Relaxed surfaces of Pt2SnTe3 (C2/m)

Miller indices refer to the conventional cell with roughly a = 14.1 Å, b = 8.2 Å, c = 5.2 Å, beta = 89.0°. A slab's termination, or an adsorbate's site, needn't be the most stable one. Unless it was free, the lattice is the bulk crystal's, which may come from another functional.

A (001) slab with C added as an adsorbate (1 C, 8 Pt, 4 Sn and 12 Te atoms), relaxed in r2SCAN with the first 12 atoms held:
25
Lattice="8.013 0 0 4.0065 7.0469 0 0 0 22.8188" pbc="T T F"
Te 8.013 5.815 5.899
Te 1.995 2.301 6.156
Te 6.018 2.301 6.156
Sn 4.007 5.896 6.165
Pt 6.113 7.032 7.446
Pt 9.913 7.032 7.446
Pt 4.007 3.489 7.459
Pt 8.013 3.514 7.497
Sn 8.013 1.097 8.792
Te 5.983 4.731 8.76
Te 10.043 4.731 8.76
Te 4.007 1.086 9.049
Te 8.009 6.25 11.351
Te 2.072 2.625 11.622
Te 6.064 2.632 11.579
Sn 4.028 6.335 11.601
Pt 2.105 0.324 12.905
Pt 5.894 0.294 12.874
Pt 8.058 3.847 12.881
Pt 4.059 3.891 12.879
Te 10.054 5.01 14.212
Te 6.061 5.087 14.192
C 6.479 1.296 14.481
Sn 8.603 1.768 14.604
Te 4.713 1.914 15.209

A (001) slab (8 Pt, 4 Sn and 12 Te atoms), relaxed in r2SCAN with the first 12 atoms held:
24
Lattice="8.013 0 0 4.0065 7.0469 0 0 0 22.8188" pbc="T T F"
Te 8.013 5.815 5.899
Te 1.995 2.301 6.156
Te 6.018 2.301 6.156
Sn 4.007 5.896 6.165
Pt 6.113 7.032 7.446
Pt 9.913 7.032 7.446
Pt 4.007 3.489 7.459
Pt 8.013 3.514 7.497
Sn 8.013 1.097 8.792
Te 5.983 4.731 8.76
Te 10.043 4.731 8.76
Te 4.007 1.086 9.049
Te 8.03 6.251 11.298
Sn 4.027 6.259 11.538
Te 2.004 2.619 11.569
Te 6.058 2.612 11.575
Pt 4.031 3.836 12.831
Pt 2.129 0.32 12.888
Pt 5.925 0.312 12.888
Pt 8.037 3.858 12.868
Sn 8.031 1.453 14.162
Te 6.026 5.048 14.176
Te 10.048 5.044 14.178
Te 4.03 1.541 14.432

A (001) slab with CH3 added as an adsorbate (1 C, 3 H, 8 Pt, 4 Sn and 12 Te atoms), relaxed in r2SCAN with the first 12 atoms held:
28
Lattice="8.013 0 0 4.0065 7.0469 0 0 0 22.8188" pbc="T T F"
Te 8.013 5.815 5.899
Te 1.995 2.301 6.156
Te 6.018 2.301 6.156
Sn 4.007 5.896 6.165
Pt 6.113 7.032 7.446
Pt 9.913 7.032 7.446
Pt 4.007 3.489 7.459
Pt 8.013 3.514 7.497
Sn 8.013 1.097 8.792
Te 5.983 4.731 8.76
Te 10.043 4.731 8.76
Te 4.007 1.086 9.049
Te 8.014 6.263 11.348
Te 1.993 2.618 11.543
Te 6.022 2.618 11.543
Sn 4.008 6.237 11.523
Pt 4.008 3.83 12.82
Pt 8.014 3.836 12.85
Pt 2.083 0.322 12.885
Pt 5.933 0.323 12.885
Sn 8.015 1.437 14.098
Te 6 5.034 14.168
Te 10.029 5.035 14.168
Te 4.007 1.554 14.449
C 8.019 1.698 16.249
H 7.103 2.206 16.542
H 8.887 2.29 16.528
H 8.069 0.716 16.714

A (001) slab with CH3 added as an adsorbate (1 C, 3 H, 8 Pt, 4 Sn and 12 Te atoms), relaxed in r2SCAN with the first 12 atoms held:
28
Lattice="8.013 0 0 4.0065 7.0469 0 0 0 22.8188" pbc="T T F"
Te 8.013 5.815 5.899
Te 1.995 2.301 6.156
Te 6.018 2.301 6.156
Sn 4.007 5.896 6.165
Pt 6.113 7.032 7.446
Pt 9.913 7.032 7.446
Pt 4.007 3.489 7.459
Pt 8.013 3.514 7.497
Sn 8.013 1.097 8.792
Te 5.983 4.731 8.76
Te 10.043 4.731 8.76
Te 4.007 1.086 9.049
Te 8.013 6.246 11.322
Sn 4.007 6.445 11.515
Te 1.983 2.585 11.595
Te 6.03 2.585 11.595
Pt 4.007 3.919 12.696
Pt 8.013 3.85 12.866
Pt 2.09 0.307 12.964
Pt 5.923 0.307 12.964
Te 5.944 4.994 14.131
Te 10.082 4.994 14.131
Sn 8.013 1.477 14.259
Te 4.007 1.3 14.656
H 8.013 6.015 16.129
C 4.007 0.018 16.407
H 3.112 0.26 16.977
H 4.901 0.26 16.977
